Relaxed surfaces of MnCoP (Pnma)

Miller indices refer to the conventional cell with roughly a = 5.9 Å, b = 3.5 Å, c = 6.7 Å. A slab's termination, or an adsorbate's site, needn't be the most stable one. Unless it was free, the lattice is the bulk crystal's, which may come from another functional.

A (210) slab with C added as an adsorbate (CCo16Mn16P16, net moment 59.5 μB), relaxed in r2SCAN with the first 24 atoms held:
49
Lattice="6.6312 0 0 0 9.0952 0 0 0 22.3177" pbc="T T F"
P 4.167 0.3 5.809
P 5.78 4.847 5.809
Mn 5.445 2.413 6.108
Mn 4.501 6.961 6.108
Co 3.761 4.376 6.499
Co 6.186 8.924 6.499
Co 2.934 1.92 6.684
Co 0.382 6.468 6.684
Mn 1.17 3.938 6.911
Mn 2.146 8.486 6.911
P 0.829 1.497 7.039
P 2.487 6.045 7.039
P 4.141 2.995 8.135
P 5.806 7.542 8.135
Mn 4.452 0.529 8.33
Mn 5.495 5.077 8.33
Co 6.207 2.494 8.681
Co 3.739 7.042 8.681
Co 0.443 0.083 8.874
Co 2.872 4.631 8.874
Mn 2.162 2.047 9.198
Mn 1.154 6.594 9.198
P 0.815 4.142 9.442
P 2.5 8.69 9.442
P 5.828 1.082 10.374
P 4.144 5.633 10.386
Mn 4.473 3.187 10.623
Mn 5.507 7.718 10.613
Co 3.754 0.62 10.909
Co 6.205 5.165 10.96
Co 0.42 2.734 11.122
Co 2.912 7.278 11.162
Mn 1.121 0.108 11.5
Mn 2.165 4.696 11.478
P 2.466 2.232 11.649
P 0.84 6.795 11.777
P 4.146 8.408 12.654
P 5.802 3.685 12.782
Mn 5.492 1.297 12.882
Mn 4.443 5.681 12.924
Co 3.692 3.225 13.128
Co 2.835 0.854 13.293
Co 6.138 7.761 13.334
Co 0.446 5.354 13.351
Mn 1.151 2.735 13.702
Mn 2.424 7.255 13.842
P 0.84 0.307 13.991
P 2.444 4.797 13.985
C 4.504 7.191 14.04

A (210) slab with O added as an adsorbate (Co16Mn16OP16, net moment 58.6 μB), relaxed in r2SCAN with the first 24 atoms held:
49
Lattice="6.6312 0 0 0 9.0952 0 0 0 22.3177" pbc="T T F"
P 4.167 0.3 5.809
P 5.78 4.847 5.809
Mn 5.445 2.413 6.108
Mn 4.501 6.961 6.108
Co 3.761 4.376 6.499
Co 6.186 8.924 6.499
Co 2.934 1.92 6.684
Co 0.382 6.468 6.684
Mn 1.17 3.938 6.911
Mn 2.146 8.486 6.911
P 0.829 1.497 7.039
P 2.487 6.045 7.039
P 4.141 2.995 8.135
P 5.806 7.542 8.135
Mn 4.452 0.529 8.33
Mn 5.495 5.077 8.33
Co 6.207 2.494 8.681
Co 3.739 7.042 8.681
Co 0.443 0.083 8.874
Co 2.872 4.631 8.874
Mn 2.162 2.047 9.198
Mn 1.154 6.594 9.198
P 0.815 4.142 9.442
P 2.5 8.69 9.442
P 5.823 1.078 10.379
P 4.142 5.631 10.399
Mn 4.471 3.172 10.611
Mn 5.493 7.734 10.604
Co 3.757 0.597 10.938
Co 6.194 5.149 10.974
Co 0.432 2.733 11.124
Co 2.9 7.277 11.129
Mn 1.123 0.125 11.504
Mn 2.182 4.715 11.494
P 2.481 2.225 11.667
P 0.826 6.81 11.676
P 5.795 3.687 12.736
P 4.13 8.3 12.736
Mn 5.457 1.266 12.893
Co 3.686 3.303 13.116
Mn 4.469 5.875 13.057
Co 2.855 0.857 13.315
Co 6.225 7.779 13.294
Co 0.399 5.418 13.388
Mn 1.173 2.78 13.702
Mn 2.182 7.388 13.749
P 0.841 0.365 14.018
P 2.444 4.912 14.003
O 5.724 6.32 14.36
